Relaxed structures: I4/mcm RbN3(001) on F-43m CdSe(100)

1 cell of RbN3(001) on 2 of CdSe(100), with [100] along [001]; the film is strained by −2.3% and −2.3% in the plane and +2.5% along its normal. The learned potential PET-MAD placed the film on the substrate, for up to three pairs of terminations. DFT then relaxed up to 6 Å on each side of the interface, with the rest of the substrate held and the rest of the film rigid, and the same atoms of each slab alone.

The interface (16 Cd, 30 N, 10 Rb and 16 Se atoms), relaxed in r2SCAN+rVV10:
72
Lattice="4.3211 4.3211 0 -4.3211 4.3211 0 0 0 57.6" pbc="T T F"
Se 2.143 4.314 6.891
Cd 2.156 2.676 8.775
Cd 2.163 5.965 8.764
Se -0.008 2.163 10.227
Se -0.001 6.483 10.221
Cd -4.298 4.322 11.768
Cd -0.021 4.327 11.77
Se -2.16 4.321 13.289
Se 2.16 4.321 13.289
Cd -2.161 2.161 14.816
Cd 2.161 2.161 14.816
Se 0 2.161 16.344
Se 0 6.482 16.344
Cd 0 0 17.872
Cd 0 4.321 17.872
Se -2.16 4.321 19.4
Se 2.16 4.321 19.4
Cd -2.161 2.161 20.927
Cd 2.161 2.161 20.927
Se 0 2.161 22.455
Se 0 6.482 22.455
Cd 0 0 23.983
Cd 0 4.321 23.983
Se -2.16 4.321 25.511
Se 2.16 4.321 25.511
Cd -2.026 6.502 27.025
Cd 2.099 6.461 27.043
Se 0.04 2.217 28.419
Se 0.015 6.389 28.697
Cd -3.959 4.402 29.911
Cd -0.523 4.103 30.142
N 3.025 5.187 31.333
N 2.058 4.584 31.591
N 1.074 4.001 31.87
Se -2.349 4.348 31.89
Rb -0.217 6.468 33.577
Rb -0.193 2.194 33.706
N 3.083 4.29 35.43
N 1.909 4.334 35.516
N -2.442 3.149 35.565
N -2.405 4.325 35.574
N 0.737 4.378 35.6
N -2.368 5.501 35.581
Rb -0.271 2.158 37.396
Rb -0.272 6.51 37.483
N 1.714 3.165 39.332
N -1.27 4.151 39.33
N -2.438 4.324 39.329
N 1.886 4.333 39.329
N -3.605 4.498 39.329
N 2.059 5.5 39.325
Rb -0.274 6.487 41.154
Rb -0.276 2.164 41.275
N -2.607 3.165 43.104
N 3.051 4.151 43.102
N -2.435 4.333 43.101
N 1.884 4.324 43.101
N 0.716 4.498 43.101
N -2.262 5.5 43.096
Rb -0.274 2.166 44.926
Rb -0.276 6.485 45.047
N 1.869 3.156 46.916
N -2.447 4.328 46.898
N -1.272 4.303 46.911
N 1.892 4.33 46.918
N -3.622 4.352 46.895
N 1.917 5.505 46.91
Rb -0.27 2.19 48.846
Rb -0.266 6.46 48.817
N 1.115 4.342 50.178
N 2.267 4.323 50.426
N 3.42 4.305 50.655

The strained slab of I4/mcm RbN3(001) alone (30 N and 10 Rb atoms), relaxed in r2SCAN+rVV10:
40
Lattice="4.3211 4.3211 0 -4.3211 4.3211 0 0 0 32" pbc="T T F"
N 3.808 4.357 6.598
N 2.674 4.349 6.908
N 1.544 4.341 7.254
Rb -0.161 2.284 8.406
Rb -0.166 6.412 8.393
N -2.404 3.174 10.264
N 3.127 4.327 10.267
N -2.39 4.351 10.271
N -2.373 5.528 10.275
N 1.957 4.352 10.39
N 0.787 4.377 10.514
Rb -0.27 2.164 12.196
Rb -0.273 6.53 12.276
N 1.714 3.172 14.161
N -1.27 4.159 14.159
N -2.437 4.331 14.158
N 1.886 4.34 14.158
N -3.605 4.505 14.158
N 2.059 5.507 14.153
Rb -0.274 6.495 15.983
Rb -0.276 2.171 16.104
N -2.607 3.172 17.933
N 3.051 4.159 17.931
N -2.435 4.34 17.93
N 1.884 4.331 17.93
N 0.716 4.505 17.93
N -2.262 5.507 17.925
Rb -0.274 2.174 19.755
Rb -0.276 6.492 19.876
N 1.869 3.163 21.745
N -2.447 4.335 21.727
N -1.272 4.31 21.74
N 1.892 4.338 21.747
N -3.622 4.359 21.724
N 1.917 5.512 21.739
Rb -0.265 6.468 23.646
Rb -0.27 2.197 23.675
N 1.115 4.349 25.006
N 2.267 4.33 25.255
N 3.42 4.312 25.484

The interface (16 Cd, 30 N, 10 Rb and 16 Se atoms), relaxed in r2SCAN+rVV10:
72
Lattice="4.3211 4.3211 0 -4.3211 4.3211 0 0 0 56" pbc="T T F"
Cd 4.313 4.314 6.842
Se -1.885 4.318 6.96
Se 1.869 4.32 6.96
Cd 2.156 2.158 8.516
Cd 2.156 6.48 8.52
Se -0.004 2.148 10.067
Se -0.006 6.495 10.067
Cd 0 0 11.584
Cd 0 4.321 11.584
Se -2.16 4.321 13.112
Se 2.16 4.321 13.112
Cd -2.161 2.161 14.639
Cd 2.161 2.161 14.639
Se 0 2.161 16.167
Se 0 6.482 16.167
Cd 0 0 17.695
Cd 0 4.321 17.695
Se -2.16 4.321 19.222
Se 2.16 4.321 19.222
Cd -2.161 2.161 20.75
Cd 2.161 2.161 20.75
Se 0 2.161 22.278
Se 0 6.482 22.278
Cd 0 0 23.806
Cd 0 4.321 23.806
Se -2.157 4.306 25.316
Se 2.157 4.324 25.335
Cd 2.077 2.138 26.83
Cd -2.136 2.165 26.867
Se -0.046 6.682 28.315
Se -0.007 1.997 28.496
Cd 0.243 4.375 29.296
Rb -2.987 4.064 30.699
N -0.188 4.673 31.566
N -1.574 1.806 32.095
N -0.208 5.738 32.093
N -0.446 1.742 32.421
N -0.23 6.758 32.651
N 0.682 1.669 32.754
Rb 1.983 3.943 34.065
Rb -2.267 3.884 34.239
N -0.113 0.567 36.057
N -0.127 1.743 36.058
N -0.142 2.92 36.06
N -1.307 6.055 36.065
N -0.131 6.076 36.068
N 1.046 6.095 36.068
Rb 2.031 3.913 37.888
Rb -2.292 3.911 38.009
N -1.291 1.579 39.838
N -0.123 1.751 39.835
N 1.044 1.925 39.83
N 0.042 4.903 39.834
N -0.132 6.07 39.835
N -0.305 7.238 39.836
Rb -2.29 3.913 41.66
Rb 2.029 3.911 41.781
N 0.042 0.582 43.606
N -0.132 1.749 43.607
N -0.305 2.917 43.608
N -1.291 5.9 43.61
N -0.123 6.072 43.606
N 1.044 6.246 43.602
Rb -2.296 3.911 45.506
Rb 2.029 3.931 45.634
N 1.018 1.723 47.4
N -1.326 1.817 47.53
N -0.154 1.771 47.466
N -0.202 4.914 47.451
N -0.149 6.088 47.463
N -0.097 7.262 47.473
Rb -2.327 3.973 49.118

The strained slab of I4/mcm RbN3(001) alone (30 N and 10 Rb atoms), relaxed in r2SCAN+rVV10:
40
Lattice="4.3211 4.3211 0 -4.3211 4.3211 0 0 0 32" pbc="T T F"
Rb 1.112 7.427 6.695
N 3.284 5.307 7.226
N -1.237 4.938 7.586
N -0.533 1.384 8.218
N -0.64 5.587 8.361
N -0.032 6.244 9.135
N -0.047 1.765 9.222
Rb 2 3.898 10.342
Rb -2.321 3.893 10.486
N -1.319 6.052 12.318
N -0.142 6.068 12.335
N 1.034 6.084 12.35
N -0.125 0.575 12.357
N -0.142 1.751 12.355
N -0.159 2.927 12.351
Rb 2.024 3.913 14.181
Rb -2.3 3.912 14.302
N -1.298 1.58 16.131
N -0.131 1.752 16.127
N 1.037 1.925 16.123
N 0.035 4.904 16.127
N -0.14 6.071 16.128
N -0.312 7.239 16.129
Rb -2.297 3.913 17.953
Rb 2.022 3.912 18.074
N 0.035 0.583 19.899
N -0.14 1.75 19.9
N -0.312 2.918 19.901
N -1.298 5.901 19.903
N -0.131 6.073 19.899
N 1.037 6.247 19.895
Rb -2.303 3.912 21.799
Rb 2.022 3.932 21.926
N 1.011 1.724 23.692
N -0.209 4.915 23.744
N -1.333 1.818 23.823
N -0.161 1.772 23.759
N -0.156 6.089 23.756
N -0.104 7.263 23.766
Rb -2.334 3.974 25.41

The interface (16 Cd, 30 N, 10 Rb and 16 Se atoms), relaxed in r2SCAN+rVV10:
72
Lattice="4.3211 4.3211 0 -4.3211 4.3211 0 0 0 56" pbc="T T F"
Cd 4.313 4.314 6.741
Se -1.885 4.318 6.859
Se 1.869 4.32 6.859
Cd 2.156 2.158 8.415
Cd 2.156 6.48 8.419
Se -0.004 2.148 9.966
Se -0.006 6.495 9.967
Cd 0 0 11.483
Cd 0 4.321 11.483
Se -2.16 4.321 13.011
Se 2.16 4.321 13.011
Cd -2.161 2.161 14.538
Cd 2.161 2.161 14.538
Se 0 2.161 16.066
Se 0 6.482 16.066
Cd 0 0 17.594
Cd 0 4.321 17.594
Se -2.16 4.321 19.122
Se 2.16 4.321 19.122
Cd -2.161 2.161 20.649
Cd 2.161 2.161 20.649
Se 0 2.161 22.177
Se 0 6.482 22.177
Cd 0 0 23.705
Cd 0 4.321 23.705
Se -2.143 4.301 25.244
Se 2.145 4.352 25.215
Cd 2.14 2.194 26.718
Cd 2.133 6.456 26.818
Se 0.039 1.86 28.314
Se -0.052 6.786 28.322
Cd -0.28 4.323 28.54
N -1.863 4.11 30.367
N -2.041 2.994 30.723
N 2.088 6.224 31.082
Rb 0.008 0.31 31.913
Rb 0.082 4.731 32.354
N -2.108 2.545 34.125
N -0.933 2.508 34.091
N 2.197 2.512 34.061
N 2.247 3.689 34.059
N -2.173 5.657 34.056
N 1.038 6.902 34.154
Rb 0.021 0.38 35.995
Rb 0.033 4.693 35.957
N -2.133 2.539 37.881
N 2.185 2.53 37.882
N 1.018 2.705 37.881
N -1.96 3.707 37.877
N 2.016 5.693 37.884
N -0.968 6.679 37.883
Rb 0.028 0.373 39.706
Rb 0.026 4.691 39.827
N 2.361 3.707 41.648
N -0.968 2.358 41.654
N -2.136 2.53 41.654
N 2.188 2.539 41.653
N -2.305 5.693 41.656
N 1.018 7.026 41.653
Rb 0.028 4.694 43.478
Rb 0.026 0.37 43.599
N 2.176 2.534 45.45
N 1.001 2.559 45.447
N -2.127 2.537 45.47
N -2.102 3.711 45.462
N 2.171 5.684 45.468
N -0.97 6.83 45.463
Rb 0.036 0.346 47.369
Rb 0.032 4.718 47.398
N 1.417 6.87 48.73
N -1.752 2.53 48.978
N -0.599 2.511 49.207
